Relaxed structures from a DFT study of Fe on Ir's site at the 1/2⟨110⟩ edge dislocation in Ir (Fm-3m)

They can include metastable forms and reference structures, such as a clean host or a free molecule. Learned potentials proposed many of the starting structures, and made any amorphous part.

The defect in the dipole's cell (FeIr743, net moment 2.2 μB), relaxed in PBEsol with the first 504 atoms held:
744
Lattice="42.242 0 0 0.0701 26.5451 2.3458 0 0 9.383" pbc="T T T"
Ir 19.674 1.133 0.743
Ir 2.668 1.22 0.73
Ir 16.853 1.278 0.72
Ir 5.489 1.352 0.706
Ir 8.315 1.439 0.677
Ir 11.181 1.449 0.669
Ir 14.026 1.4 0.69
Ir 28.224 7.383 0.734
Ir 30.926 7.353 0.733
Ir 33.63 7.372 0.733
Ir 36.332 7.435 0.734
Ir 25.526 7.457 0.736
Ir 39.026 7.532 0.736
Ir 22.84 7.565 0.741
Ir 41.702 7.654 0.747
Ir 33.708 0.748 0.805
Ir 36.507 0.834 0.788
Ir 39.303 0.955 0.769
Ir 42.103 1.085 0.75
Ir 20.177 7.7 0.76
Ir 2.107 7.796 0.775
Ir 17.555 7.863 0.803
Ir 4.707 7.96 0.83
Ir 7.276 8.044 0.896
Ir 9.841 8.022 0.949
Ir 12.414 8.031 0.931
Ir 14.977 8.009 0.867
Ir 6.8 3.602 1.431
Ir 9.733 3.622 1.377
Ir 12.665 3.618 1.392
Ir 26.747 3.003 1.547
Ir 23.969 3.109 1.533
Ir 37.836 3.08 1.538
Ir 21.181 3.238 1.515
Ir 40.616 3.198 1.523
Ir 1.162 3.329 1.503
Ir 18.383 3.382 1.49
Ir 3.962 3.468 1.474
Ir 15.565 3.534 1.456
Ir 34.949 9.616 1.505
Ir 37.622 9.698 1.511
Ir 40.283 9.813 1.522
Ir 0.686 9.95 1.541
Ir 40.096 16.521 1.542
Ir 29.52 2.937 1.554
Ir 32.292 2.931 1.555
Ir 35.063 2.984 1.55
Ir 18.97 10.005 1.554
Ir 3.313 10.1 1.57
Ir 5.931 10.223 1.606
Ir 13.737 10.248 1.623
Ir 16.351 10.158 1.589
Ir 8.541 10.271 1.633
Ir 11.137 10.272 1.638
Ir 0.492 16.664 1.564
Ir 3.149 16.787 1.577
Ir 5.818 16.881 1.584
Ir 8.494 16.936 1.588
Ir 11.169 16.945 1.59
Ir 13.844 16.908 1.586
Ir 8.284 5.759 2.011
Ir 11.192 5.761 1.983
Ir 14.15 5.728 2.069
Ir 17.116 5.632 2.23
Ir 5.264 5.703 2.182
Ir 30.916 5.138 2.314
Ir 25.435 5.249 2.306
Ir 28.178 5.171 2.312
Ir 33.652 5.159 2.313
Ir 36.393 5.227 2.308
Ir 39.138 5.327 2.3
Ir 22.684 5.359 2.296
Ir 41.892 5.447 2.288
Ir 19.923 5.49 2.277
Ir 2.424 5.579 2.26
Ir 36.253 11.873 2.282
Ir 38.904 11.98 2.296
Ir 41.544 12.115 2.315
Ir 1.937 12.261 2.339
Ir 38.68 18.671 2.3
Ir 41.312 18.822 2.337
Ir 40.864 25.39 2.347
Ir 1.424 25.523 2.329
Ir 4.221 25.648 2.309
Ir 18.241 25.573 2.321
Ir 7.017 25.749 2.291
Ir 15.44 25.696 2.301
Ir 9.823 25.798 2.282
Ir 12.638 25.779 2.285
Ir 17.726 12.317 2.352
Ir 4.569 12.395 2.368
Ir 15.094 12.433 2.383
Ir 7.204 12.476 2.398
Ir 9.835 12.503 2.415
Ir 12.462 12.49 2.409
Ir 1.739 18.95 2.353
Ir 4.428 19.056 2.357
Ir 7.128 19.131 2.358
Ir 15.235 19.091 2.356
Ir 9.832 19.166 2.358
Ir 12.534 19.152 2.358
Ir 38.052 25.254 2.368
Ir 6.901 1.404 3.036
Ir 12.611 1.437 3.022
Ir 9.741 1.451 3.015
Ir 35.109 0.785 3.143
Ir 37.904 0.892 3.124
Ir 40.702 1.019 3.105
Ir 21.08 1.062 3.099
Ir 1.263 1.153 3.086
Ir 18.266 1.205 3.077
Ir 4.078 1.289 3.065
Ir 15.44 1.345 3.052
Ir 26.874 7.415 3.08
Ir 29.575 7.362 3.079
Ir 32.278 7.357 3.079
Ir 34.981 7.399 3.079
Ir 24.181 7.507 3.083
Ir 37.68 7.48 3.08
Ir 21.505 7.63 3.094
Ir 40.367 7.59 3.086
Ir 0.788 7.722 3.104
Ir 18.86 7.777 3.123
Ir 3.413 7.877 3.145
Ir 37.529 14.145 3.074
Ir 40.161 14.284 3.102
Ir 0.554 14.429 3.126
Ir 3.196 14.561 3.144
Ir 16.465 14.604 3.149
Ir 0.226 21.094 3.146
Ir 2.979 21.211 3.135
Ir 5.723 21.307 3.128
Ir 13.938 21.339 3.125
Ir 8.463 21.368 3.123
Ir 11.2 21.38 3.123
Ir 16.264 7.949 3.179
Ir 5.994 8.019 3.209
Ir 13.695 8.034 3.247
Ir 5.849 14.661 3.157
Ir 8.505 14.715 3.168
Ir 11.159 14.723 3.171
Ir 13.813 14.687 3.163
Ir 39.701 20.963 3.17
Ir 8.557 8.041 3.273
Ir 11.129 8.018 3.297
Ir 8.262 3.624 3.741
Ir 11.193 3.619 3.722
Ir 19.783 3.308 3.849
Ir 2.56 3.398 3.836
Ir 5.374 3.54 3.803
Ir 16.979 3.456 3.82
Ir 14.134 3.597 3.773
Ir 33.611 9.59 3.849
Ir 30.906 2.926 3.9
Ir 28.134 2.964 3.897
Ir 33.677 2.951 3.899
Ir 36.449 3.028 3.89
Ir 25.36 3.052 3.886
Ir 39.225 3.137 3.877
Ir 22.576 3.172 3.871
Ir 42.009 3.262 3.859
Ir 36.286 9.652 3.853
Ir 38.954 9.752 3.861
Ir 20.285 9.927 3.886
Ir 41.608 9.879 3.876
Ir 2.001 10.024 3.9
Ir 17.659 10.085 3.916
Ir 4.623 10.17 3.934
Ir 38.783 16.446 3.872
Ir 41.413 16.594 3.9
Ir 1.818 16.728 3.917
Ir 4.482 16.838 3.927
Ir 7.156 16.914 3.933
Ir 9.832 16.946 3.935
Ir 12.507 16.933 3.934
Ir 15.18 16.873 3.929
Ir 40.962 23.214 3.93
Ir 1.507 23.342 3.911
Ir 4.286 23.459 3.897
Ir 7.058 23.548 3.886
Ir 15.374 23.501 3.892
Ir 9.83 23.593 3.882
Ir 12.601 23.575 3.884
Ir 15.043 10.213 3.953
Ir 7.238 10.257 3.968
Ir 9.84 10.274 3.984
Ir 12.435 10.265 3.979
Ir 38.165 23.075 3.957
Ir 9.744 5.763 4.33
Ir 6.777 5.737 4.43
Ir 12.648 5.752 4.35
Ir 15.676 5.691 4.517
Ir 24.061 5.301 4.647
Ir 37.765 5.274 4.65
Ir 21.305 5.423 4.634
Ir 40.514 5.385 4.641
Ir 1.031 5.513 4.623
Ir 3.833 5.646 4.58
Ir 18.526 5.561 4.604
Ir 37.58 11.921 4.634
Ir 5.619 25.703 4.646
Ir 14.04 25.745 4.637
Ir 8.418 25.781 4.63
Ir 11.232 25.798 4.628
Ir 29.547 5.148 4.66
Ir 32.284 5.142 4.66
Ir 26.807 5.205 4.655
Ir 35.022 5.188 4.657
Ir 40.225 12.045 4.651
Ir 0.62 12.187 4.672
Ir 3.253 12.332 4.699
Ir 5.886 12.443 4.729
Ir 16.41 12.382 4.713
Ir 13.778 12.468 4.744
Ir 39.99 18.75 4.668
Ir 0.401 18.888 4.692
Ir 3.081 19.006 4.701
Ir 5.777 19.098 4.703
Ir 13.885 19.127 4.703
Ir 8.48 19.154 4.704
Ir 11.183 19.165 4.704
Ir 36.641 25.188 4.726
Ir 39.46 25.323 4.703
Ir 42.266 25.457 4.684
Ir 2.823 25.587 4.665
Ir 16.84 25.638 4.656
Ir 8.52 12.495 4.755
Ir 11.148 12.501 4.761
Ir 19.675 1.132 5.434
Ir 42.103 1.085 5.442
Ir 2.668 1.22 5.422
Ir 16.853 1.279 5.411
Ir 5.489 1.353 5.398
Ir 8.315 1.439 5.369
Ir 11.181 1.449 5.36
Ir 14.027 1.4 5.381
Ir 28.224 7.383 5.425
Ir 30.926 7.353 5.424
Ir 33.63 7.372 5.425
Ir 36.332 7.435 5.425
Ir 25.526 7.457 5.427
Ir 39.026 7.532 5.428
Ir 22.84 7.565 5.433
Ir 41.702 7.653 5.439
Ir 38.845 14.211 5.434
Ir 33.708 0.748 5.496
Ir 36.507 0.834 5.479
Ir 39.303 0.955 5.46
Ir 20.177 7.7 5.451
Ir 2.107 7.796 5.467
Ir 17.555 7.863 5.494
Ir 4.706 7.96 5.521
Ir 41.478 14.357 5.46
Ir 1.874 14.498 5.481
Ir 4.521 14.617 5.497
Ir 7.177 14.694 5.509
Ir 9.832 14.725 5.517
Ir 12.485 14.711 5.514
Ir 15.139 14.652 5.502
Ir 38.296 20.897 5.538
Ir 41.089 21.03 5.501
Ir 1.604 21.155 5.486
Ir 4.352 21.263 5.477
Ir 7.094 21.343 5.471
Ir 15.309 21.3 5.474
Ir 9.832 21.38 5.468
Ir 12.568 21.366 5.469
Ir 7.276 8.044 5.588
Ir 9.841 8.022 5.641
Ir 12.414 8.031 5.622
Ir 14.977 8.009 5.559
Ir 15.564 3.534 6.148
Ir 6.8 3.602 6.122
Ir 9.733 3.622 6.068
Ir 12.665 3.618 6.084
Ir 29.52 2.937 6.245
Ir 32.292 2.931 6.246
Ir 26.747 3.003 6.238
Ir 35.063 2.984 6.241
Ir 23.969 3.109 6.225
Ir 37.836 3.08 6.229
Ir 21.181 3.238 6.207
Ir 40.616 3.198 6.214
Ir 1.162 3.329 6.194
Ir 18.384 3.381 6.181
Ir 3.962 3.468 6.166
Ir 34.949 9.616 6.197
Ir 37.622 9.698 6.203
Ir 40.283 9.813 6.213
Ir 0.686 9.95 6.232
Ir 18.97 10.005 6.245
Ir 40.096 16.521 6.234
Ir 2.897 23.403 6.249
Ir 16.763 23.449 6.244
Ir 5.673 23.508 6.236
Ir 13.988 23.544 6.232
Ir 8.444 23.577 6.229
Ir 11.215 23.592 6.228
Ir 3.313 10.1 6.262
Ir 5.931 10.223 6.298
Ir 13.737 10.248 6.314
Ir 16.351 10.158 6.28
Ir 8.541 10.271 6.324
Ir 11.137 10.272 6.33
Ir 0.492 16.664 6.256
Ir 3.149 16.787 6.269
Ir 5.818 16.881 6.276
Ir 8.494 16.936 6.28
Ir 11.169 16.945 6.281
Ir 13.844 16.908 6.277
Ir 39.565 23.145 6.288
Ir 0.115 23.28 6.266
Ir 8.284 5.759 6.702
Ir 11.192 5.761 6.675
Ir 14.15 5.728 6.76
Ir 17.116 5.632 6.922
Ir 5.264 5.703 6.873
Ir 30.916 5.138 7.006
Ir 25.435 5.249 6.998
Ir 28.178 5.17 7.004
Ir 33.652 5.159 7.005
Ir 36.393 5.227 7
Ir 39.138 5.327 6.992
Ir 22.684 5.359 6.987
Ir 41.892 5.447 6.98
Ir 19.923 5.49 6.968
Ir 2.424 5.579 6.952
Ir 36.253 11.873 6.973
Ir 38.904 11.98 6.988
Ir 41.544 12.115 7.006
Ir 1.936 12.261 7.031
Ir 17.726 12.317 7.043
Ir 38.68 18.671 6.992
Ir 41.312 18.822 7.029
Ir 1.739 18.95 7.044
Ir 4.428 19.056 7.048
Ir 7.128 19.131 7.049
Ir 15.235 19.091 7.048
Ir 9.832 19.166 7.05
Ir 12.534 19.152 7.049
Ir 40.864 25.39 7.039
Ir 1.424 25.523 7.02
Ir 4.221 25.648 7.001
Ir 18.241 25.573 7.013
Ir 7.017 25.749 6.983
Ir 15.441 25.696 6.992
Ir 9.823 25.798 6.973
Ir 12.638 25.779 6.977
Ir 4.569 12.395 7.059
Ir 15.094 12.433 7.075
Ir 7.204 12.476 7.089
Ir 9.835 12.503 7.106
Ir 12.462 12.49 7.101
Ir 38.052 25.254 7.06
Ir 15.44 1.345 7.743
Ir 6.901 1.405 7.728
Ir 12.611 1.437 7.714
Ir 9.741 1.451 7.706
Ir 35.109 0.785 7.834
Ir 37.904 0.892 7.816
Ir 40.702 1.019 7.797
Ir 21.08 1.062 7.791
Ir 1.264 1.153 7.778
Ir 18.266 1.205 7.769
Ir 4.078 1.289 7.756
Ir 26.874 7.415 7.772
Ir 29.575 7.362 7.77
Ir 32.278 7.357 7.77
Ir 34.981 7.399 7.771
Ir 24.181 7.507 7.775
Ir 37.68 7.48 7.772
Ir 21.505 7.63 7.786
Ir 40.367 7.59 7.777
Ir 0.788 7.722 7.796
Ir 18.86 7.777 7.815
Ir 3.413 7.877 7.837
Ir 37.529 14.145 7.766
Ir 40.161 14.284 7.794
Ir 0.554 14.429 7.817
Ir 3.196 14.561 7.835
Ir 16.465 14.604 7.841
Ir 5.849 14.661 7.849
Ir 0.226 21.094 7.838
Ir 2.979 21.211 7.827
Ir 5.723 21.307 7.819
Ir 13.938 21.339 7.817
Ir 8.463 21.368 7.815
Ir 11.2 21.38 7.814
Ir 16.264 7.949 7.87
Ir 5.994 8.019 7.9
Ir 13.695 8.034 7.938
Ir 8.505 14.715 7.86
Ir 11.159 14.723 7.863
Ir 13.813 14.687 7.855
Ir 39.701 20.963 7.862
Ir 8.558 8.041 7.964
Ir 11.129 8.018 7.988
Ir 8.262 3.625 8.433
Ir 11.194 3.619 8.413
Ir 19.783 3.308 8.541
Ir 2.56 3.398 8.527
Ir 5.374 3.54 8.494
Ir 16.979 3.456 8.511
Ir 14.134 3.597 8.465
Ir 33.611 9.59 8.54
Ir 36.286 9.652 8.545
Ir 30.906 2.926 8.592
Ir 28.134 2.964 8.589
Ir 33.677 2.951 8.591
Ir 36.449 3.028 8.582
Ir 25.359 3.052 8.578
Ir 39.225 3.137 8.568
Ir 22.576 3.172 8.562
Ir 42.009 3.262 8.551
Ir 38.954 9.752 8.553
Ir 20.285 9.927 8.577
Ir 41.608 9.879 8.567
Ir 2.001 10.024 8.591
Ir 17.659 10.085 8.608
Ir 4.623 10.17 8.625
Ir 15.043 10.213 8.644
Ir 38.783 16.446 8.564
Ir 41.413 16.594 8.592
Ir 1.818 16.728 8.609
Ir 4.482 16.838 8.619
Ir 7.156 16.914 8.624
Ir 9.832 16.946 8.627
Ir 12.507 16.933 8.625
Ir 15.18 16.873 8.62
Ir 38.165 23.075 8.649
Ir 40.962 23.214 8.622
Ir 1.507 23.342 8.603
Ir 4.286 23.459 8.588
Ir 7.058 23.548 8.577
Ir 15.374 23.501 8.583
Ir 9.83 23.593 8.574
Ir 12.601 23.575 8.575
Ir 7.238 10.257 8.659
Ir 9.84 10.274 8.675
Ir 12.435 10.265 8.671
Ir 9.744 5.764 9.022
Ir 12.648 5.752 9.041
Ir 6.776 5.737 9.122
Ir 15.676 5.691 9.209
Ir 26.807 5.205 9.347
Ir 35.022 5.188 9.348
Ir 24.061 5.301 9.339
Ir 37.765 5.274 9.342
Ir 21.305 5.423 9.326
Ir 40.515 5.385 9.332
Ir 1.031 5.513 9.315
Ir 3.833 5.646 9.271
Ir 18.526 5.561 9.295
Ir 37.58 11.921 9.326
Ir 40.225 12.045 9.342
Ir 16.84 25.638 9.348
Ir 5.619 25.703 9.337
Ir 14.04 25.745 9.329
Ir 8.418 25.781 9.322
Ir 11.232 25.798 9.319
Ir 29.547 5.148 9.351
Ir 32.284 5.142 9.352
Ir 0.62 12.187 9.363
Ir 3.253 12.332 9.39
Ir 5.886 12.443 9.421
Ir 16.41 12.382 9.404
Ir 8.52 12.495 9.446
Ir 13.777 12.468 9.436
Ir 39.99 18.75 9.36
Ir 0.401 18.888 9.384
Ir 3.081 19.006 9.393
Ir 5.777 19.098 9.395
Ir 13.885 19.127 9.395
Ir 8.48 19.154 9.395
Ir 11.183 19.165 9.395
Ir 36.641 25.188 9.417
Ir 39.46 25.323 9.395
Ir 42.266 25.457 9.375
Ir 2.823 25.587 9.356
Ir 11.148 12.501 9.452
Ir 38.845 14.211 10.126
Ir 41.478 14.357 10.152
Ir 1.874 14.498 10.172
Ir 4.521 14.617 10.188
Ir 7.177 14.694 10.201
Ir 9.832 14.725 10.209
Ir 12.485 14.711 10.206
Ir 15.139 14.652 10.194
Ir 38.296 20.897 10.23
Ir 41.089 21.03 10.192
Ir 1.604 21.155 10.178
Ir 4.352 21.263 10.168
Ir 7.094 21.343 10.162
Ir 15.309 21.3 10.166
Ir 9.832 21.38 10.16
Ir 12.568 21.366 10.161
Ir 2.897 23.403 10.941
Ir 16.763 23.449 10.936
Ir 5.673 23.508 10.928
Ir 13.988 23.544 10.924
Ir 8.444 23.577 10.92
Ir 11.215 23.592 10.92
Ir 39.565 23.145 10.979
Ir 0.115 23.28 10.957
Ir 30.894 0.717 0.809
Ir 28.086 0.759 0.803
Ir 25.286 0.859 0.784
Ir 22.487 0.989 0.763
Ir 29.644 16.264 1.449
Ir 32.242 16.252 1.449
Ir 26.924 9.634 1.506
Ir 29.598 9.582 1.502
Ir 32.273 9.577 1.501
Ir 24.257 9.727 1.515
Ir 21.604 9.854 1.529
Ir 27.047 16.309 1.464
Ir 34.851 16.274 1.472
Ir 24.438 16.408 1.515
Ir 37.47 16.373 1.508
Ir 21.817 16.569 1.548
Ir 19.175 16.711 1.569
Ir 16.515 16.828 1.579
Ir 28.363 18.503 2.126
Ir 30.943 18.511 2.125
Ir 33.52 18.474 2.168
Ir 36.089 18.518 2.238
Ir 28.289 11.823 2.27
Ir 30.941 11.797 2.263
Ir 33.596 11.812 2.269
Ir 25.635 11.896 2.284
Ir 22.989 12.016 2.301
Ir 20.355 12.165 2.324
Ir 25.816 18.522 2.266
Ir 23.241 18.715 2.315
Ir 20.602 18.867 2.345
Ir 21.05 25.433 2.341
Ir 17.928 18.994 2.354
Ir 26.692 25.149 2.391
Ir 29.522 25.071 2.415
Ir 32.399 25.073 2.42
Ir 35.229 25.132 2.394
Ir 23.872 25.282 2.361
Ir 29.632 14.029 3.021
Ir 32.259 14.022 3.021
Ir 27.003 14.07 3.049
Ir 34.892 14.055 3.042
Ir 26.686 0.803 3.14
Ir 23.886 0.923 3.12
Ir 24.372 14.179 3.08
Ir 21.743 14.33 3.11
Ir 19.109 14.48 3.133
Ir 19.437 21.14 3.144
Ir 16.683 21.254 3.133
Ir 29.49 0.732 3.153
Ir 32.304 0.725 3.154
Ir 36.879 20.834 3.231
Ir 25.033 20.858 3.223
Ir 22.203 21.004 3.166
Ir 28.01 20.772 3.398
Ir 33.873 20.767 3.404
Ir 30.958 20.76 3.45
Ir 28.261 9.602 3.849
Ir 30.935 9.575 3.846
Ir 25.745 16.335 3.846
Ir 28.353 16.269 3.805
Ir 30.949 16.252 3.793
Ir 33.547 16.254 3.804
Ir 36.161 16.313 3.835
Ir 25.589 9.675 3.856
Ir 22.928 9.787 3.867
Ir 23.128 16.488 3.881
Ir 20.498 16.642 3.907
Ir 17.847 16.773 3.921
Ir 20.946 23.258 3.926
Ir 18.155 23.39 3.907
Ir 29.482 22.895 4.048
Ir 35.337 22.937 3.994
Ir 26.575 22.956 3.99
Ir 23.747 23.109 3.952
Ir 32.42 22.898 4.056
Ir 29.663 18.502 4.474
Ir 32.24 18.495 4.481
Ir 34.806 18.48 4.548
Ir 29.615 11.805 4.611
Ir 32.269 11.798 4.611
Ir 34.924 11.837 4.621
Ir 26.961 11.857 4.621
Ir 24.31 11.951 4.638
Ir 27.105 18.489 4.558
Ir 24.542 18.624 4.637
Ir 37.38 18.587 4.616
Ir 21.671 12.089 4.658
Ir 19.041 12.242 4.683
Ir 21.926 18.794 4.68
Ir 19.268 18.934 4.696
Ir 16.584 19.046 4.701
Ir 25.28 25.214 4.722
Ir 22.458 25.36 4.697
Ir 19.645 25.504 4.677
Ir 28.106 25.099 4.754
Ir 30.957 25.067 4.767
Ir 33.818 25.091 4.755
Ir 28.319 14.044 5.38
Ir 30.947 14.021 5.364
Ir 33.575 14.032 5.376
Ir 25.685 14.117 5.414
Ir 36.211 14.092 5.404
Ir 23.057 14.255 5.442
Ir 30.896 0.719 5.501
Ir 28.086 0.76 5.494
Ir 25.287 0.86 5.476
Ir 22.485 0.991 5.455
Ir 20.427 14.408 5.468
Ir 17.789 14.547 5.488
Ir 23.605 20.933 5.535
Ir 20.817 21.075 5.499
Ir 18.059 21.2 5.484
Ir 26.491 20.806 5.646
Ir 35.396 20.793 5.659
Ir 29.502 20.759 5.784
Ir 32.396 20.757 5.792
Ir 32.246 16.25 6.143
Ir 29.655 16.252 6.145
Ir 26.924 9.635 6.197
Ir 29.598 9.583 6.193
Ir 32.272 9.579 6.193
Ir 24.257 9.727 6.206
Ir 21.605 9.856 6.221
Ir 27.051 16.293 6.17
Ir 34.853 16.274 6.163
Ir 24.44 16.411 6.214
Ir 37.471 16.373 6.199
Ir 21.818 16.569 6.244
Ir 19.175 16.711 6.261
Ir 16.516 16.828 6.272
Ir 25.156 23.031 6.317
Ir 36.757 23.005 6.318
Ir 22.347 23.185 6.284
Ir 19.549 23.326 6.262
Ir 28.018 22.903 6.371
Ir 30.95 22.9 6.406
Ir 33.891 22.898 6.374
Ir 30.95 18.508 6.813
Ir 28.388 18.473 6.853
Ir 33.523 18.476 6.859
Ir 36.09 18.518 6.929
Ir 28.288 11.824 6.962
Ir 30.94 11.802 6.956
Ir 33.595 11.814 6.961
Ir 25.636 11.895 6.976
Ir 22.991 12.022 6.994
Ir 20.356 12.165 7.016
Ir 25.85 18.537 6.976
Ir 23.253 18.718 7.007
Ir 20.606 18.867 7.034
Ir 17.931 18.994 7.045
Ir 21.05 25.433 7.033
Ir 26.691 25.149 7.082
Ir 29.524 25.076 7.11
Ir 32.395 25.071 7.11
Ir 35.229 25.132 7.086
Ir 23.868 25.287 7.056
Ir 29.632 14.03 7.717
Ir 32.259 14.025 7.715
Ir 27.002 14.077 7.741
Ir 34.892 14.056 7.734
Ir 29.489 0.731 7.845
Ir 32.304 0.725 7.846
Ir 26.686 0.804 7.831
Ir 23.888 0.922 7.811
Ir 24.37 14.174 7.771
Ir 21.743 14.333 7.803
Ir 19.11 14.48 7.824
Ir 19.438 21.139 7.836
Ir 16.684 21.254 7.824
Ir 36.879 20.834 7.923
Ir 25.023 20.856 7.912
Ir 22.206 21.004 7.858
Ir 28.038 20.743 8.109
Ir 30.939 20.757 8.142
Ir 33.875 20.768 8.095
Ir 28.261 9.602 8.541
Ir 30.935 9.575 8.538
Ir 25.59 9.675 8.547
Ir 25.752 16.343 8.542
Ir 28.338 16.29 8.503
Ir 30.942 16.26 8.485
Ir 33.544 16.256 8.495
Ir 36.159 16.315 8.527
Ir 22.928 9.787 8.558
Ir 23.135 16.495 8.573
Ir 20.5 16.643 8.598
Ir 17.848 16.774 8.613
Ir 23.75 23.109 8.646
Ir 20.947 23.258 8.618
Ir 18.156 23.39 8.598
Ir 26.584 22.942 8.68
Ir 29.485 22.901 8.748
Ir 32.413 22.895 8.744
Ir 35.339 22.936 8.685
Fe 27.107 18.482 9.242
Ir 29.613 18.517 9.177
Ir 32.224 18.496 9.173
Ir 34.796 18.482 9.238
Ir 29.614 11.805 9.303
Ir 32.268 11.8 9.303
Ir 34.924 11.838 9.312
Ir 26.961 11.858 9.314
Ir 24.311 11.951 9.331
Ir 21.671 12.088 9.349
Ir 24.601 18.629 9.328
Ir 37.376 18.588 9.308
Ir 19.04 12.242 9.375
Ir 21.944 18.796 9.371
Ir 19.278 18.934 9.388
Ir 16.587 19.047 9.393
Ir 28.102 25.101 9.443
Ir 33.816 25.089 9.445
Ir 25.283 25.211 9.412
Ir 22.457 25.361 9.39
Ir 19.645 25.504 9.369
Ir 30.959 25.068 9.461
Ir 28.317 14.047 10.07
Ir 30.943 14.025 10.056
Ir 33.574 14.033 10.067
Ir 25.688 14.121 10.101
Ir 36.21 14.093 10.095
Ir 23.058 14.254 10.132
Ir 20.428 14.408 10.159
Ir 17.789 14.547 10.179
Ir 23.608 20.929 10.227
Ir 20.82 21.074 10.19
Ir 18.059 21.199 10.175
Ir 26.471 20.749 10.305
Ir 35.394 20.793 10.351
Ir 29.509 20.766 10.484
Ir 32.4 20.755 10.48
Ir 25.165 23.024 11.006
Ir 36.757 23.005 11.01
Ir 22.347 23.184 10.975
Ir 19.549 23.325 10.953
Ir 27.996 22.896 11.052
Ir 30.965 22.902 11.1
Ir 33.888 22.899 11.063
